Relaxed structures from a DFT study of these cases:
- Mo(CO)6 adsorbed on a full inhibitor layer of benzotriazole (bound by benzotriazole + OH* → C6H4N3* + H2O; 3.6 per nm²) on amorphous Al2O3 with 7.2 OH per nm²
- the reaction [C6H4N3]* + Mo(CO)6 → [C6H4N3]Mo(CO)5* + CO at a full inhibitor layer of benzotriazole (bound by benzotriazole + OH* → C6H4N3* + H2O; 3.6 per nm²) on amorphous Al2O3 with 7.2 OH per nm²
- the reaction Mo(CO)6 → Mo(CO)5* + CO at a full inhibitor layer of benzotriazole (bound by benzotriazole + OH* → C6H4N3* + H2O; 3.6 per nm²) on amorphous Al2O3 with 7.2 OH per nm²
- Mo(CO)6 adsorbed on a full inhibitor layer of benzotriazole (bound by benzotriazole + OH* → C6H4N3* + H2O; 3.6 per nm²), less one molecule per cell, on amorphous Al2O3 with 7.2 OH per nm²
- the reaction Mo(CO)6 → Mo(CO)5* + CO at a full inhibitor layer of benzotriazole (bound by benzotriazole + OH* → C6H4N3* + H2O; 3.6 per nm²), less one molecule per cell, on amorphous Al2O3 with 7.2 OH per nm²
- the reaction [C6H4N3]* + Mo(CO)6 → [C6H4N3]Mo(CO)5* + CO at a full inhibitor layer of benzotriazole (bound by benzotriazole + OH* → C6H4N3* + H2O; 3.6 per nm²), less one molecule per cell, on amorphous Al2O3 with 7.2 OH per nm²

They can include metastable forms and reference structures, such as a clean host or a free molecule. Learned potentials proposed many of the starting structures, and made any amorphous part.

A slab (Al36C30H26MoN12O63), relaxed in r2SCAN+rVV10 with the first 52 atoms held:
168
Lattice="10.3634 0 0 -0.0736 10.699 0 0 0 32.5" pbc="T T F"
H 0.559 4.656 6
H 9.607 0.713 6.199
H 5.632 10.403 6.731
O 0.467 5.129 6.829
O 9.748 10.666 6.761
H 9.216 6.821 7.071
O 5.081 10.394 7.52
H 5.85 3.325 7.611
H 1.074 0.032 7.696
O 8.667 6.339 7.703
O 9.895 2.857 7.856
O 7.309 9.059 7.923
O 7.394 1.112 8.008
O 5.21 2.731 8.013
O 2.407 3.369 8.13
Al 9.449 4.684 8.081
Al 1.776 5.05 8.104
O 2.843 6.349 8.106
Al 8.641 10.293 8.097
O 1.708 0.529 8.281
Al 1.059 2.227 8.485
Al 5.694 1.061 8.626
O 7.882 4.029 8.639
O 9.609 8.793 8.656
Al 8.473 2.212 8.85
Al 5.698 9.097 8.78
Al 8.071 7.672 8.858
O 3.776 9.044 9.201
Al 3.864 3.176 9.336
O 0.419 4.942 9.326
O 9.387 0.712 9.424
Al 3.141 7.388 9.432
O 4.031 1.361 9.509
O 6.329 7.542 9.528
Al 2.936 10.63 9.5
O 5.972 10.427 9.972
Al 6.879 4.149 10.114
O 0.801 2.328 10.245
O 5.134 4.168 10.174
Al 10.305 8.272 10.16
O 1.593 7.613 10.329
O 9.011 7.104 10.36
O 7.605 2.534 10.503
O 2.728 4.054 10.619
Al 0.226 0.58 10.739
O 4.096 6.629 10.674
Al 0.954 4.024 10.781
O 1.936 10.629 10.955
O 7.274 5.504 11.122
Al 5.875 6.843 11.183
O 9.971 9.604 11.252
Al 4.009 4.947 11.604
Al 8.883 5.933 11.686
Al 5.927 10.142 11.657
O 10.092 4.598 11.955
Al 8.046 1.8 12.078
Al 1.981 7.298 12.102
O 6.37 8.414 12.133
O 9.779 1.338 12.189
O 7.106 0.415 12.522
O 4.427 10.537 12.546
O 2.486 5.673 12.586
O 5.231 5.976 12.628
O 0.263 7.519 12.738
Al 2.558 10.422 12.704
O 4.499 3.567 12.769
Al 10.062 9.214 12.922
O 2.746 8.556 13.072
O 7.586 3.05 13.2
O 2.318 1.477 13.309
O 8.682 6.032 13.485
O 0.882 10.279 13.549
Al 0.425 1.28 13.68
Al 5.989 3.303 13.782
Al 9.838 4.431 13.805
Al 7.015 8.469 13.782
Al 3.482 2.626 13.867
O 8.741 8.896 14.069
Al 5.165 0.161 14.19
O 0.202 2.91 14.301
Al 2.358 5.365 14.333
Al 5.145 6.127 14.337
O 5.049 1.885 14.501
Al 10.069 7.058 14.502
O 0.657 5.567 14.573
O 6.454 9.859 14.738
O 6.529 7.126 14.779
O 9.339 0.891 14.932
O 2.85 3.836 14.936
O 6.083 4.707 14.889
O 3.526 6.643 14.902
Al 2.819 8.366 14.95
Al 7.675 5.639 15.021
O 3.637 10.067 14.956
O 1.005 8.126 15.235
O 8.757 4.257 15.282
Al 8.075 10.387 15.374
Al 9.28 2.591 15.59
O 8.897 6.747 15.903
H 3.519 10.355 15.938
H 0.648 8.694 15.977
H 1.855 3.388 16.057
H 8.566 7.538 16.345
N 7.178 1.005 16.514
N 7.711 2.229 16.639
N 3.05 8.554 16.935
N 8.619 9.396 16.934
N 1.416 3.03 16.976
N 0.182 2.517 17.089
N 9.976 9.338 17.159
N 6.125 0.821 17.258
H 2.618 5.72 17.419
N 3.188 9.834 17.369
C 6.95 2.895 17.539
H 7.818 4.877 17.787
H 5.855 8.998 17.778
C 5.948 1.984 17.943
N 2.155 2.951 18.035
C 2.863 7.793 18.047
C 7.031 4.187 18.07
C 8.012 8.959 18.085
C 2.628 6.427 18.239
N 10.246 8.893 18.34
C 0.126 2.041 18.364
C 6.673 8.772 18.451
H 8.548 1.079 18.654
N 3.12 9.945 18.658
C 5.01 2.321 18.922
C 1.379 2.33 18.955
C 6.079 4.514 19.013
C 9.063 8.646 18.971
C 9.503 1.348 19.08
C 2.904 8.686 19.14
H 4.264 1.595 19.22
C 5.095 3.593 19.441
H 6.082 5.511 19.439
C 2.413 6.01 19.537
H 2.211 4.963 19.721
C 6.446 8.322 19.738
O 9.579 4.725 19.965
H 5.424 8.178 20.068
H 4.38 3.921 20.186
C 1.677 1.963 20.275
C 8.82 8.193 20.271
C 9.822 0.973 20.365
C 2.697 8.248 20.451
C 2.444 6.904 20.63
C 7.499 8.053 20.639
H 2.64 2.183 20.716
H 9.098 0.401 20.932
H 9.643 7.98 20.942
C 0.704 1.278 20.96
C 9.043 4.564 20.957
H 2.724 8.945 21.279
H 2.275 6.516 21.628
H 7.253 7.738 21.645
O 6.849 1.531 21.866
H 0.894 0.948 21.973
O 5.403 5.712 22.109
C 7.347 2.503 22.193
C 6.408 5.207 22.315
Mo 8.174 4.287 22.815
C 8.946 6.099 23.372
C 9.89 3.373 23.468
O 9.37 7.12 23.665
O 0.475 2.887 23.882
C 7.408 4.006 24.691
O 6.992 3.85 25.743

A slab (Al36C30H26MoN12O63), relaxed in r2SCAN+rVV10 with the first 52 atoms held:
168
Lattice="10.3634 0 0 -0.0736 10.699 0 0 0 32.5" pbc="T T F"
H 0.559 4.656 6
H 9.607 0.713 6.199
H 5.632 10.403 6.731
O 0.467 5.129 6.829
O 9.748 10.666 6.761
H 9.216 6.821 7.071
O 5.081 10.394 7.52
H 5.85 3.325 7.611
H 1.074 0.032 7.696
O 8.667 6.339 7.703
O 9.895 2.857 7.856
O 7.309 9.059 7.923
O 7.394 1.112 8.008
O 5.21 2.731 8.013
O 2.407 3.369 8.13
Al 9.449 4.684 8.081
Al 1.776 5.05 8.104
O 2.843 6.349 8.106
Al 8.641 10.293 8.097
O 1.708 0.529 8.281
Al 1.059 2.227 8.485
Al 5.694 1.061 8.626
O 7.882 4.029 8.639
O 9.609 8.793 8.656
Al 8.473 2.212 8.85
Al 5.698 9.097 8.78
Al 8.071 7.672 8.858
O 3.776 9.044 9.201
Al 3.864 3.176 9.336
O 0.419 4.942 9.326
O 9.387 0.712 9.424
Al 3.141 7.388 9.432
O 4.031 1.361 9.509
O 6.329 7.542 9.528
Al 2.936 10.63 9.5
O 5.972 10.427 9.972
Al 6.879 4.149 10.114
O 0.801 2.328 10.245
O 5.134 4.168 10.174
Al 10.305 8.272 10.16
O 1.593 7.613 10.329
O 9.011 7.104 10.36
O 7.605 2.534 10.503
O 2.728 4.054 10.619
Al 0.226 0.58 10.739
O 4.096 6.629 10.674
Al 0.954 4.024 10.781
O 1.936 10.629 10.955
O 7.274 5.504 11.122
Al 5.875 6.843 11.183
O 9.971 9.604 11.252
Al 4.009 4.947 11.604
Al 8.882 5.935 11.688
Al 5.929 10.142 11.659
O 10.091 4.6 11.951
Al 8.043 1.802 12.078
Al 1.98 7.296 12.1
O 6.372 8.414 12.137
O 9.774 1.334 12.187
O 7.103 0.418 12.524
O 2.485 5.666 12.586
O 5.232 5.974 12.626
O 4.429 10.537 12.551
O 0.265 7.512 12.732
Al 2.559 10.412 12.706
O 4.472 3.593 12.808
Al 10.066 9.208 12.92
O 2.752 8.546 13.073
O 7.568 3.067 13.174
O 2.316 1.468 13.303
O 8.68 6.03 13.488
O 0.886 10.273 13.545
Al 0.413 1.272 13.684
Al 5.989 3.309 13.793
Al 9.829 4.421 13.8
Al 7.028 8.472 13.787
Al 3.489 2.588 13.858
O 8.754 8.885 14.069
Al 5.172 0.15 14.2
O 0.216 2.912 14.28
Al 2.346 5.383 14.326
Al 5.157 6.134 14.335
O 5.048 1.881 14.498
Al 10.065 7.057 14.503
O 0.653 5.561 14.568
O 6.47 9.863 14.744
O 6.537 7.127 14.78
O 9.356 0.897 14.935
O 2.818 3.812 14.949
O 6.078 4.709 14.899
O 3.529 6.624 14.9
Al 7.681 5.632 15.034
Al 2.823 8.363 14.957
O 3.644 10.061 14.959
O 1.011 8.116 15.231
O 8.757 4.242 15.273
Al 8.089 10.399 15.391
Al 9.344 2.597 15.634
H 2.136 3.48 15.797
O 8.901 6.74 15.907
H 0.65 8.685 15.976
H 3.534 10.334 15.959
H 8.577 7.528 16.362
N 7.202 1.018 16.518
N 7.759 2.228 16.664
N 1.479 3.074 16.935
N 3.07 8.535 16.929
N 8.643 9.395 16.933
N 0.248 2.535 17.086
N 10.003 9.326 17.147
N 6.138 0.845 17.251
H 2.603 5.705 17.441
N 3.229 9.817 17.358
C 7.002 2.898 17.563
H 7.904 4.862 17.833
H 5.885 9.032 17.81
C 5.979 2.002 17.949
N 2.204 3.006 18.007
C 2.885 7.782 18.048
C 7.101 4.185 18.104
C 8.045 8.976 18.095
C 2.638 6.421 18.252
N 10.281 8.894 18.329
C 0.197 2.067 18.366
C 6.708 8.805 18.476
N 3.175 9.936 18.644
H 8.635 1.08 18.675
C 5.04 2.347 18.926
C 1.445 2.381 18.947
C 6.149 4.521 19.043
C 9.102 8.666 18.976
C 9.588 1.367 19.095
C 2.949 8.682 19.136
H 4.278 1.635 19.212
C 5.146 3.612 19.457
H 6.167 5.513 19.479
C 2.438 6.014 19.556
H 2.23 4.969 19.745
C 6.49 8.369 19.769
O 9.652 4.784 19.957
H 5.47 8.235 20.11
H 4.433 3.947 20.2
C 1.75 2.033 20.269
C 8.867 8.229 20.282
C 9.914 1.008 20.385
C 2.751 8.255 20.451
C 2.49 6.914 20.642
H 2.708 2.277 20.708
C 7.55 8.102 20.664
H 9.695 8.021 20.949
H 9.2 0.432 20.96
C 0.791 1.34 20.97
C 9.133 4.624 20.959
H 2.791 8.958 21.274
H 2.329 6.534 21.644
H 7.31 7.799 21.675
O 6.972 1.581 21.927
H 0.992 1.026 21.987
O 5.498 5.727 22.139
C 7.472 2.556 22.243
C 6.514 5.242 22.339
Mo 8.296 4.353 22.833
C 9.042 6.18 23.371
C 10.045 3.476 23.455
O 9.458 7.208 23.65
O 0.647 3.018 23.86
C 7.566 4.076 24.723
O 7.174 3.921 25.785

A slab (Al36C24H26N12O57), relaxed in r2SCAN+rVV10 with the first 52 atoms held:
155
Lattice="10.3634 0 0 -0.0736 10.699 0 0 0 30" pbc="T T F"
H 0.559 4.656 6
H 9.607 0.713 6.199
H 5.632 10.403 6.731
O 0.467 5.129 6.829
O 9.748 10.666 6.761
H 9.216 6.821 7.071
O 5.081 10.394 7.52
H 5.85 3.325 7.611
H 1.074 0.032 7.696
O 8.667 6.339 7.703
O 9.895 2.857 7.856
O 7.309 9.059 7.923
O 7.394 1.112 8.008
O 5.21 2.731 8.013
O 2.407 3.369 8.13
Al 9.449 4.684 8.081
Al 1.776 5.05 8.104
O 2.843 6.349 8.106
Al 8.641 10.293 8.097
O 1.708 0.529 8.281
Al 1.059 2.227 8.485
Al 5.694 1.061 8.626
O 7.882 4.029 8.639
O 9.609 8.793 8.656
Al 8.473 2.212 8.85
Al 5.698 9.097 8.78
Al 8.071 7.672 8.858
O 3.776 9.044 9.201
Al 3.864 3.176 9.336
O 0.419 4.942 9.326
O 9.387 0.712 9.424
Al 3.141 7.388 9.432
O 4.031 1.361 9.509
O 6.329 7.542 9.528
Al 2.936 10.63 9.5
O 5.972 10.427 9.972
Al 6.879 4.149 10.114
O 0.801 2.328 10.245
O 5.134 4.168 10.174
Al 10.305 8.272 10.16
O 1.593 7.613 10.329
O 9.011 7.104 10.36
O 7.605 2.534 10.503
O 2.728 4.054 10.619
Al 0.226 0.58 10.739
O 4.096 6.629 10.674
Al 0.954 4.024 10.781
O 1.936 10.629 10.955
O 7.274 5.504 11.122
Al 5.875 6.843 11.183
O 9.971 9.604 11.252
Al 4.009 4.947 11.604
Al 8.883 5.932 11.687
Al 5.928 10.143 11.658
O 10.093 4.597 11.957
Al 8.045 1.803 12.079
Al 1.98 7.296 12.101
O 6.37 8.414 12.131
O 9.778 1.34 12.188
O 7.103 0.42 12.525
O 4.426 10.537 12.542
O 2.486 5.672 12.587
O 5.231 5.976 12.63
O 0.261 7.517 12.739
Al 2.559 10.423 12.707
O 4.501 3.57 12.768
Al 10.062 9.214 12.922
O 2.744 8.553 13.068
O 7.587 3.057 13.198
O 2.317 1.481 13.304
O 8.682 6.025 13.489
O 0.882 10.28 13.548
Al 0.424 1.282 13.68
Al 5.989 3.304 13.782
Al 9.837 4.427 13.808
Al 7.012 8.464 13.781
Al 3.482 2.627 13.863
O 8.735 8.901 14.061
Al 5.163 0.163 14.187
O 0.209 2.911 14.307
Al 2.358 5.364 14.334
Al 5.146 6.124 14.339
O 5.046 1.886 14.496
Al 10.069 7.054 14.503
O 0.658 5.565 14.575
O 6.445 9.852 14.733
O 6.531 7.121 14.78
O 9.341 0.896 14.926
O 2.856 3.838 14.937
O 6.083 4.704 14.896
O 3.527 6.644 14.901
Al 2.818 8.367 14.943
O 3.621 10.078 14.94
Al 7.676 5.633 15.027
O 1.002 8.127 15.235
O 8.759 4.25 15.292
Al 8.07 10.395 15.354
Al 9.294 2.588 15.606
O 8.898 6.745 15.902
H 3.476 10.378 15.911
H 0.651 8.695 15.978
H 1.877 3.38 16.063
H 8.56 7.53 16.348
N 7.168 1.012 16.483
N 7.73 2.214 16.67
N 3.055 8.567 16.922
N 8.614 9.416 16.918
N 1.438 3.022 16.984
N 0.209 2.497 17.094
N 6.11 0.814 17.218
N 9.964 9.34 17.167
N 3.125 9.856 17.348
H 2.801 5.714 17.424
C 6.987 2.849 17.608
H 5.833 8.962 17.66
C 5.964 1.942 17.965
H 7.919 4.785 17.979
C 2.905 7.804 18.038
C 7.98 8.915 18.027
N 2.17 2.967 18.051
C 7.121 4.095 18.232
C 2.764 6.426 18.239
C 6.633 8.687 18.336
N 10.207 8.829 18.328
C 0.147 2.039 18.376
N 3.047 9.97 18.636
H 8.585 1.046 18.657
C 9.01 8.544 18.916
C 5.047 2.238 18.979
C 1.391 2.354 18.975
C 9.526 1.345 19.095
C 2.896 8.705 19.126
H 4.278 1.519 19.236
C 6.201 4.377 19.22
C 2.586 6.004 19.541
C 5.19 3.461 19.593
C 6.376 8.11 19.565
H 2.461 4.946 19.73
H 6.257 5.328 19.732
H 5.348 7.917 19.845
C 8.734 7.965 20.158
C 1.672 2.025 20.307
C 9.824 1.018 20.397
H 4.508 3.752 20.382
C 2.722 8.263 20.439
C 7.406 7.761 20.466
C 2.562 6.905 20.628
H 2.627 2.267 20.753
H 9.54 7.684 20.826
H 9.093 0.465 20.974
C 0.692 1.361 21.002
H 2.705 8.966 21.263
H 7.137 7.313 21.416
H 2.416 6.514 21.628
H 0.864 1.075 22.032

A slab (Al36C24H26N12O57), relaxed in r2SCAN+rVV10 with the first 52 atoms held:
155
Lattice="10.3634 0 0 -0.0736 10.699 0 0 0 30" pbc="T T F"
H 0.559 4.656 6
H 9.607 0.713 6.199
H 5.632 10.403 6.731
O 0.467 5.129 6.829
O 9.748 10.666 6.761
H 9.216 6.821 7.071
O 5.081 10.394 7.52
H 5.85 3.325 7.611
H 1.074 0.032 7.696
O 8.667 6.339 7.703
O 9.895 2.857 7.856
O 7.309 9.059 7.923
O 7.394 1.112 8.008
O 5.21 2.731 8.013
O 2.407 3.369 8.13
Al 9.449 4.684 8.081
Al 1.776 5.05 8.104
O 2.843 6.349 8.106
Al 8.641 10.293 8.097
O 1.708 0.529 8.281
Al 1.059 2.227 8.485
Al 5.694 1.061 8.626
O 7.882 4.029 8.639
O 9.609 8.793 8.656
Al 8.473 2.212 8.85
Al 5.698 9.097 8.78
Al 8.071 7.672 8.858
O 3.776 9.044 9.201
Al 3.864 3.176 9.336
O 0.419 4.942 9.326
O 9.387 0.712 9.424
Al 3.141 7.388 9.432
O 4.031 1.361 9.509
O 6.329 7.542 9.528
Al 2.936 10.63 9.5
O 5.972 10.427 9.972
Al 6.879 4.149 10.114
O 0.801 2.328 10.245
O 5.134 4.168 10.174
Al 10.305 8.272 10.16
O 1.593 7.613 10.329
O 9.011 7.104 10.36
O 7.605 2.534 10.503
O 2.728 4.054 10.619
Al 0.226 0.58 10.739
O 4.096 6.629 10.674
Al 0.954 4.024 10.781
O 1.936 10.629 10.955
O 7.274 5.504 11.122
Al 5.875 6.843 11.183
O 9.971 9.604 11.252
Al 4.009 4.947 11.604
Al 8.883 5.932 11.687
Al 5.927 10.143 11.658
O 10.093 4.598 11.956
Al 8.045 1.802 12.079
Al 1.982 7.297 12.102
O 6.371 8.414 12.132
O 9.778 1.339 12.188
O 7.1 0.421 12.527
O 4.426 10.535 12.546
O 2.486 5.671 12.586
O 5.232 5.976 12.629
O 0.264 7.518 12.739
Al 2.558 10.423 12.704
O 4.501 3.57 12.769
Al 10.064 9.214 12.921
O 2.746 8.554 13.07
O 7.588 3.055 13.199
O 2.318 1.478 13.306
O 8.682 6.029 13.487
O 0.882 10.281 13.549
Al 0.425 1.282 13.679
Al 5.99 3.303 13.783
Al 9.837 4.43 13.808
Al 7.015 8.463 13.782
Al 3.484 2.625 13.864
O 8.741 8.896 14.065
Al 5.167 0.162 14.188
O 0.206 2.912 14.305
Al 2.356 5.361 14.333
Al 5.146 6.123 14.338
O 5.049 1.885 14.498
Al 10.07 7.059 14.503
O 0.657 5.568 14.575
O 6.451 9.852 14.735
O 6.53 7.122 14.781
O 9.339 0.897 14.925
O 2.852 3.833 14.937
O 6.083 4.704 14.895
O 3.527 6.639 14.899
Al 2.822 8.363 14.946
Al 7.676 5.636 15.026
O 3.634 10.07 14.955
O 1.006 8.129 15.235
O 8.758 4.255 15.289
Al 8.073 10.393 15.36
Al 9.286 2.59 15.6
O 8.899 6.746 15.903
H 3.508 10.359 15.929
H 0.656 8.703 15.973
H 1.879 3.351 16.056
H 8.566 7.53 16.354
N 7.17 1.009 16.488
N 7.718 2.221 16.658
N 3.064 8.539 16.924
N 8.628 9.422 16.924
N 1.443 2.975 16.973
N 0.197 2.493 17.092
N 6.123 0.804 17.234
N 9.981 9.359 17.161
H 2.753 5.682 17.37
N 3.167 9.817 17.375
C 6.975 2.855 17.595
H 5.857 8.952 17.697
H 7.885 4.805 17.946
C 5.968 1.937 17.971
N 2.187 2.875 18.027
C 2.911 7.756 18.025
C 8.009 8.917 18.039
C 7.097 4.107 18.21
C 2.739 6.378 18.2
N 10.24 8.85 18.32
C 0.136 2.016 18.367
C 6.666 8.681 18.364
H 8.54 1.096 18.666
N 3.104 9.906 18.665
C 9.051 8.555 18.919
C 5.059 2.227 18.994
C 1.399 2.276 18.953
C 9.498 1.352 19.091
C 2.93 8.635 19.131
C 6.184 4.383 19.206
H 4.306 1.496 19.263
C 2.561 5.933 19.494
C 5.19 3.456 19.598
C 6.427 8.104 19.596
H 2.416 4.874 19.663
H 6.233 5.339 19.712
H 5.403 7.906 19.888
C 8.792 7.973 20.163
C 1.685 1.917 20.277
C 9.801 0.998 20.385
H 4.513 3.742 20.393
C 2.756 8.169 20.436
C 7.469 7.76 20.486
C 2.566 6.812 20.599
H 2.654 2.117 20.713
H 9.607 7.698 20.822
H 9.055 0.468 20.966
C 0.689 1.283 20.977
H 2.761 8.855 21.275
H 7.214 7.31 21.438
H 2.417 6.404 21.592
H 0.864 0.976 22.001

A slab (Al36C30H26MoN12O63), relaxed in r2SCAN+rVV10 with the first 52 atoms held:
168
Lattice="10.3634 0 0 -0.0736 10.699 0 0 0 32.5" pbc="T T F"
H 0.559 4.656 6
H 9.607 0.713 6.199
H 5.632 10.403 6.731
O 0.467 5.129 6.829
O 9.748 10.666 6.761
H 9.216 6.821 7.071
O 5.081 10.394 7.52
H 5.85 3.325 7.611
H 1.074 0.032 7.696
O 8.667 6.339 7.703
O 9.895 2.857 7.856
O 7.309 9.059 7.923
O 7.394 1.112 8.008
O 5.21 2.731 8.013
O 2.407 3.369 8.13
Al 9.449 4.684 8.081
Al 1.776 5.05 8.104
O 2.843 6.349 8.106
Al 8.641 10.293 8.097
O 1.708 0.529 8.281
Al 1.059 2.227 8.485
Al 5.694 1.061 8.626
O 7.882 4.029 8.639
O 9.609 8.793 8.656
Al 8.473 2.212 8.85
Al 5.698 9.097 8.78
Al 8.071 7.672 8.858
O 3.776 9.044 9.201
Al 3.864 3.176 9.336
O 0.419 4.942 9.326
O 9.387 0.712 9.424
Al 3.141 7.388 9.432
O 4.031 1.361 9.509
O 6.329 7.542 9.528
Al 2.936 10.63 9.5
O 5.972 10.427 9.972
Al 6.879 4.149 10.114
O 0.801 2.328 10.245
O 5.134 4.168 10.174
Al 10.305 8.272 10.16
O 1.593 7.613 10.329
O 9.011 7.104 10.36
O 7.605 2.534 10.503
O 2.728 4.054 10.619
Al 0.226 0.58 10.739
O 4.096 6.629 10.674
Al 0.954 4.024 10.781
O 1.936 10.629 10.955
O 7.274 5.504 11.122
Al 5.875 6.843 11.183
O 9.971 9.604 11.252
Al 4.009 4.947 11.604
Al 8.88 5.936 11.688
Al 5.927 10.138 11.678
O 10.092 4.601 11.954
Al 8.06 1.787 12.068
Al 1.98 7.302 12.11
O 9.801 1.351 12.188
O 6.36 8.405 12.15
O 7.176 0.366 12.484
O 2.476 5.667 12.569
O 5.229 5.96 12.619
O 0.261 7.519 12.719
Al 2.542 10.403 12.684
O 4.431 10.491 12.652
O 4.492 3.55 12.761
Al 10.055 9.212 12.914
O 2.732 8.555 13.122
O 7.574 3.026 13.184
O 2.346 1.43 13.339
O 8.673 6.031 13.488
O 0.877 10.274 13.536
Al 0.44 1.279 13.681
Al 5.984 3.278 13.766
Al 9.855 4.439 13.799
Al 7.025 8.467 13.8
Al 3.488 2.608 13.87
O 8.764 8.835 14.063
Al 5.135 0.112 14.311
O 0.26 2.925 14.29
Al 2.348 5.343 14.31
Al 5.147 6.105 14.327
O 5.039 1.856 14.492
Al 10.013 7.096 14.477
O 0.654 5.61 14.563
O 6.516 7.116 14.783
O 6.506 9.88 14.763
O 9.375 0.913 14.928
O 2.856 3.827 14.922
O 6.085 4.683 14.87
O 3.521 6.6 14.872
Al 7.669 5.615 15.036
Al 2.783 8.281 15.004
O 0.949 8.172 15.236
O 3.785 9.845 15.233
O 8.781 4.239 15.255
Al 8.09 10.447 15.414
Al 9.387 2.6 15.619
O 8.882 6.738 15.906
H 0.638 8.799 15.943
H 1.898 3.528 16.099
H 3.925 9.929 16.212
H 8.593 7.503 16.418
N 7.178 1.101 16.527
N 7.858 2.241 16.694
H 0.675 6.175 16.835
N 8.75 9.496 16.925
N 1.396 3.351 17.037
N 2.869 8.098 17.036
N 5.991 1.132 17.08
N 0.234 2.687 17.146
N 10.092 9.681 17.202
C 7.079 3.073 17.409
C 5.883 2.373 17.646
H 8.244 4.885 17.704
H 6.066 8.69 17.652
N 3.67 8.899 17.732
O 2.432 0.758 17.833
C 1.056 6.485 17.794
C 7.298 4.38 17.859
C 2.15 7.346 17.93
C 8.162 9.084 18.089
N 1.98 3.638 18.15
C 4.841 3.005 18.33
C 6.864 8.666 18.384
N -0.011 9.433 18.442
C 0.073 2.504 18.49
H 3.908 2.514 18.518
C 6.25 4.98 18.519
C 5.032 4.304 18.738
H 8.662 1.278 18.822
C 2.888 0.535 18.861
H 9.931 5.429 18.897
H 6.369 5.99 18.884
C 0.445 6.062 18.954
N 3.522 8.714 19.032
C 1.177 3.13 19.112
C 9.189 9.054 19.053
H 4.221 4.823 19.235
C 2.596 7.727 19.206
C 9.49 1.814 19.257
C 6.646 8.227 19.676
H 5.654 7.89 19.947
C 5.671 0.358 20.15
O 6.73 0.806 20.16
C 0.942 6.388 20.229
C 2.035 7.21 20.377
C 8.94 8.639 20.364
C 1.35 3.14 20.5
Mo 3.697 10.45 20.541
C 9.682 1.813 20.621
C 7.659 8.222 20.655
H 2.199 3.633 20.952
H 0.439 5.989 21.101
H 9.726 8.632 21.104
H 8.976 1.273 21.24
C 0.403 2.476 21.24
C 8.147 4.669 21.171
H 2.416 7.482 21.353
C 1.895 10.15 21.433
C 3.806 1.341 21.698
O 7.288 4.206 21.733
H 7.417 7.883 21.655
C 4.499 9.263 21.977
O 0.953 10.099 22.091
H 0.498 2.431 22.318
O 3.849 2.278 22.374
O 4.931 8.556 22.772
